Relaxed point defects in ZnAlSiSb3 (Cm)

Each is one defect in a periodic cell, named by the atoms that it adds and removes. Nearby atoms may have rearranged, and its site needn't be the most stable one. Unless it was free, the lattice is the bulk crystal's, which may come from another functional.

Si in place of one Al atom (Al15Sb48Si17Zn16, charge +1), relaxed in r2SCAN+rVV10:
96
Lattice="-5.1912 -8.5701 10.9827 5.1912 -8.5701 -10.9827 11.617 -8.5701 5.4851" pbc="T T T"
Sb 8.43 -10.69 -7.814
Si 5.852 -10.69 -7.449
Sb 5.196 -12.848 -6.057
Sb 12.285 -14.999 -6.043
Sb 5.167 -8.57 -6.039
Zn 16.782 -17.142 -5.477
Zn 2.612 -12.857 -5.476
Sb 9.104 -12.855 -4.192
Sb 1.997 -10.714 -4.169
Sb 1.997 -6.432 -4.169
Al 13.591 -14.993 -3.705
Al 6.5 -12.843 -3.719
Al 6.491 -8.571 -3.706
Sb 12.916 -17.141 -2.304
Sb 5.827 -14.993 -2.314
Sb 12.917 -12.856 -2.281
Sb 5.812 -10.712 -2.296
Sb 5.812 -6.43 -2.296
Si 10.359 -12.851 -1.951
Si 10.366 -17.141 -1.945
Si 3.289 -14.98 -1.921
Si 3.262 -10.703 -1.943
Si 3.262 -6.44 -1.943
Sb 9.672 -19.277 -0.555
Sb 9.673 -15.003 -0.556
Sb 2.57 -12.843 -0.555
Sb 9.687 -10.711 -0.554
Sb 2.57 -4.299 -0.556
Sb 2.581 -17.141 -0.516
Sb 2.562 -8.571 -0.55
Zn 14.199 -17.143 -0.008
Zn 7.084 -14.984 -0.011
Zn 7.109 -10.702 -0.007
Zn 7.109 -6.442 -0.006
Sb 6.455 -17.141 1.317
Sb -0.608 -14.99 1.315
Sb 6.524 -12.845 1.317
Sb -0.603 -10.711 1.318
Sb 6.518 -8.572 1.329
Sb -0.604 -6.432 1.318
Sb -0.609 -2.153 1.315
Al 3.917 -12.847 1.745
Al 3.917 -4.296 1.745
Al 11.002 -19.289 1.769
Si 3.883 -17.141 1.776
Al 11.002 -14.992 1.768
Al 11.014 -10.719 1.772
Al 3.905 -8.571 1.773
Sb 10.325 -21.426 3.184
Sb 10.29 -17.14 3.158
Sb 3.239 -15.021 3.17
Sb 10.325 -12.854 3.185
Sb 3.225 -10.722 3.194
Sb 10.346 -8.57 3.18
Sb 3.225 -6.42 3.194
Si 0.661 -15.021 3.534
Si 0.673 -10.712 3.54
Si 0.673 -6.428 3.539
Si 7.778 -21.429 3.551
Si 7.741 -17.14 3.572
Si 7.778 -12.852 3.551
Si 7.791 -8.571 3.556
Sb 7.091 -19.292 4.949
Sb 7.092 -14.988 4.949
Sb 0.005 -12.862 4.926
Sb 7.093 -10.711 4.94
Sb -0.014 -8.57 4.932
Zn 11.605 -21.419 5.481
Zn 4.519 -19.262 5.495
Zn 11.588 -17.141 5.469
Zn 4.519 -15.021 5.496
Zn -2.58 -12.858 5.508
Zn 11.606 -12.865 5.481
Zn 4.514 -10.709 5.488
Zn -2.592 -8.572 5.492
Zn 4.515 -6.435 5.489
Sb 3.908 -17.141 6.826
Sb 3.912 -12.858 6.792
Sb -3.176 -10.704 6.834
Sb 3.913 -8.572 6.808
Sb -3.176 -6.44 6.835
Al 8.408 -19.288 7.282
Al 8.408 -14.995 7.283
Al 1.308 -12.87 7.265
Al 8.4 -10.719 7.277
Al 1.305 -8.571 7.259
Sb 7.731 -17.141 8.685
Sb 7.725 -12.856 8.701
Sb 0.636 -10.719 8.669
Si 5.184 -17.14 9.046
Si 5.168 -12.86 9.032
Si -1.902 -10.733 9.061
Sb 4.496 -14.998 10.429
Zn 1.892 -10.728 10.973
Sb 1.333 -12.869 12.3
Al 5.823 -14.993 12.754

Al in place of one Si atom (Al17Sb48Si15Zn16, charge -1), relaxed in r2SCAN+rVV10:
96
Lattice="-5.1912 -8.5701 10.9827 5.1912 -8.5701 -10.9827 11.617 -8.5701 5.4851" pbc="T T T"
Sb 8.425 -10.699 -7.792
Si 5.872 -10.707 -7.447
Sb 5.192 -12.853 -6.063
Sb 12.29 -15.005 -6.048
Sb 5.18 -8.569 -6.048
Zn 9.708 -14.997 -5.491
Zn 2.621 -12.859 -5.485
Zn 9.72 -10.742 -5.484
Zn 2.598 -8.571 -5.487
Sb 9.092 -12.866 -4.158
Sb 2.028 -10.724 -4.171
Sb 2.028 -6.417 -4.171
Al 13.6 -14.996 -3.71
Al 6.485 -12.855 -3.721
Al 6.511 -8.57 -3.719
Sb 12.92 -17.14 -2.299
Sb 5.801 -14.989 -2.321
Sb 12.926 -12.865 -2.276
Sb 5.827 -10.712 -2.301
Sb 5.827 -6.428 -2.301
Si 10.366 -17.14 -1.935
Si 3.254 -15 -1.945
Si 10.37 -12.868 -1.934
Si 3.277 -10.71 -1.937
Si 3.277 -6.43 -1.937
Sb 2.547 -17.139 -0.562
Sb 2.58 -12.853 -0.55
Sb 9.69 -10.711 -0.561
Sb 2.58 -4.285 -0.55
Sb 9.68 -19.277 -0.536
Sb 9.678 -15.001 -0.536
Sb 2.607 -8.569 -0.538
Zn 7.08 -15.011 -0.019
Zn 7.11 -10.724 0.003
Zn 0.024 -8.571 -0.027
Sb 6.479 -17.14 1.278
Sb -0.597 -14.995 1.313
Sb 6.518 -12.865 1.324
Sb -0.605 -10.699 1.315
Sb 6.53 -8.569 1.316
Sb -0.604 -6.441 1.314
Sb -0.597 -2.145 1.313
Al 3.907 -17.14 1.737
Al 11.038 -19.258 1.784
Al 11.037 -15.022 1.783
Al 3.908 -12.864 1.779
Al 11.004 -10.724 1.773
Al 3.926 -8.57 1.781
Al 3.908 -4.277 1.779
Sb 10.323 -21.413 3.18
Sb 10.37 -17.14 3.178
Sb 3.234 -15.011 3.191
Sb 10.323 -12.866 3.18
Sb 3.229 -10.712 3.187
Sb 10.322 -8.569 3.17
Sb 3.23 -6.427 3.187
Al 7.773 -17.139 3.539
Si 0.681 -15.002 3.536
Si 0.675 -10.708 3.535
Si 0.675 -6.431 3.535
Si 7.771 -21.433 3.565
Si 7.771 -12.847 3.565
Si 7.778 -8.57 3.552
Sb 7.092 -19.331 4.949
Sb 7.092 -14.948 4.949
Sb 0.001 -12.855 4.92
Sb 7.099 -10.704 4.934
Sb -0.013 -8.569 4.935
Zn 11.609 -21.414 5.479
Zn 4.528 -14.968 5.498
Zn -2.571 -12.852 5.499
Zn 11.609 -12.866 5.479
Zn 4.516 -10.713 5.491
Zn 11.591 -8.57 5.471
Sb 3.93 -17.14 6.792
Sb 3.9 -12.844 6.825
Sb -3.194 -10.712 6.805
Sb 3.915 -8.57 6.813
Sb -3.194 -6.429 6.805
Al 8.391 -19.314 7.259
Al 8.392 -14.967 7.259
Al 1.293 -12.854 7.262
Al 8.409 -10.714 7.273
Al 1.304 -8.57 7.268
Sb 7.737 -17.14 8.656
Sb 7.734 -12.845 8.706
Sb 0.609 -10.72 8.663
Si 5.187 -17.139 9.028
Si 5.179 -12.842 9.048
Si -1.937 -10.709 9.037
Sb 4.499 -14.997 10.422
Zn 9.016 -17.14 10.961
Zn 1.918 -14.985 10.985
Zn 1.891 -10.698 10.963
Sb 1.327 -12.844 12.306
Al 5.813 -14.986 12.755

Zn in place of one Al atom (Al15Sb48Si16Zn17, charge -1), relaxed in r2SCAN+rVV10:
96
Lattice="-5.1912 -8.5701 10.9827 5.1912 -8.5701 -10.9827 11.617 -8.5701 5.4851" pbc="T T T"
Sb 8.42 -10.665 -7.812
Si 5.889 -10.722 -7.429
Sb 5.184 -8.57 -6.051
Sb 12.278 -14.997 -6.045
Sb 5.17 -12.854 -6.038
Zn 9.677 -10.716 -5.517
Zn 2.606 -8.574 -5.486
Sb 9.105 -12.851 -4.169
Sb 1.999 -10.718 -4.167
Sb 1.999 -6.428 -4.168
Al 13.608 -15.003 -3.717
Al 6.492 -12.868 -3.709
Al 6.494 -8.572 -3.717
Sb 12.921 -17.143 -2.298
Sb 5.803 -15.001 -2.289
Sb 12.923 -12.856 -2.311
Sb 5.814 -10.716 -2.303
Sb 5.814 -6.426 -2.303
Si 10.368 -17.141 -1.939
Si 3.246 -15.025 -1.935
Si 10.373 -12.859 -1.942
Si 3.263 -10.724 -1.935
Si 3.263 -6.42 -1.935
Sb 9.678 -19.284 -0.551
Sb 9.679 -14.997 -0.552
Sb 9.68 -10.715 -0.553
Sb 2.615 -17.14 -0.504
Sb 2.586 -12.869 -0.544
Sb 2.587 -8.571 -0.549
Sb 2.585 -4.273 -0.544
Zn 7.096 -19.251 0.015
Zn 0.04 -17.143 -0.008
Zn 7.096 -15.032 0.015
Zn 0.004 -12.872 0.008
Zn 14.207 -12.856 -0.01
Zn 7.096 -10.728 0.004
Zn 0.004 -8.574 0.007
Zn 7.096 -6.416 0.003
Zn 0.003 -4.275 0.009
Sb 6.461 -17.141 1.334
Sb -0.59 -15.014 1.332
Sb 6.498 -12.871 1.322
Sb -0.594 -10.72 1.324
Sb 6.51 -8.572 1.315
Sb -0.594 -6.427 1.324
Sb -0.589 -2.132 1.332
Al 11.004 -19.281 1.778
Zn 3.899 -17.14 1.779
Al 11.004 -15.003 1.777
Al 3.884 -12.887 1.809
Al 11.001 -10.713 1.779
Al 3.899 -8.571 1.785
Al 3.884 -4.255 1.809
Sb 10.324 -21.425 3.193
Sb 10.333 -17.141 3.2
Sb 3.228 -15.046 3.172
Sb 10.324 -12.859 3.193
Sb 3.217 -10.716 3.186
Sb 10.325 -8.572 3.198
Sb 3.217 -6.426 3.186
Si 7.769 -21.42 3.547
Si 7.775 -17.141 3.514
Si 7.77 -12.863 3.547
Si 7.773 -8.571 3.546
Si 0.697 -14.989 3.554
Si 0.667 -10.714 3.558
Si 0.666 -6.429 3.558
Sb 7.082 -19.271 4.93
Sb 7.08 -15.01 4.93
Sb -0.021 -12.856 4.945
Sb 7.087 -10.714 4.937
Sb -0.019 -8.571 4.948
Zn 4.485 -14.997 5.466
Zn 4.501 -10.72 5.488
Zn 4.5 -6.425 5.488
Sb 3.914 -17.142 6.806
Sb 3.914 -12.863 6.814
Sb -3.199 -10.721 6.812
Sb 3.913 -8.572 6.812
Sb -3.199 -6.426 6.812
Al 8.408 -19.283 7.255
Al 8.407 -15.002 7.256
Al 1.301 -12.845 7.274
Al 8.418 -10.712 7.265
Al 1.301 -8.572 7.282
Sb 7.729 -17.142 8.678
Sb 7.731 -12.858 8.671
Sb 0.612 -10.711 8.694
Si 5.175 -17.141 9.037
Si 5.181 -12.853 9.041
Si -1.945 -10.687 9.049
Sb 4.49 -14.996 10.429
Zn 9.015 -17.144 10.982
Zn 9.015 -12.861 10.973
Sb 1.306 -12.843 12.303
Al 5.81 -15.001 12.761
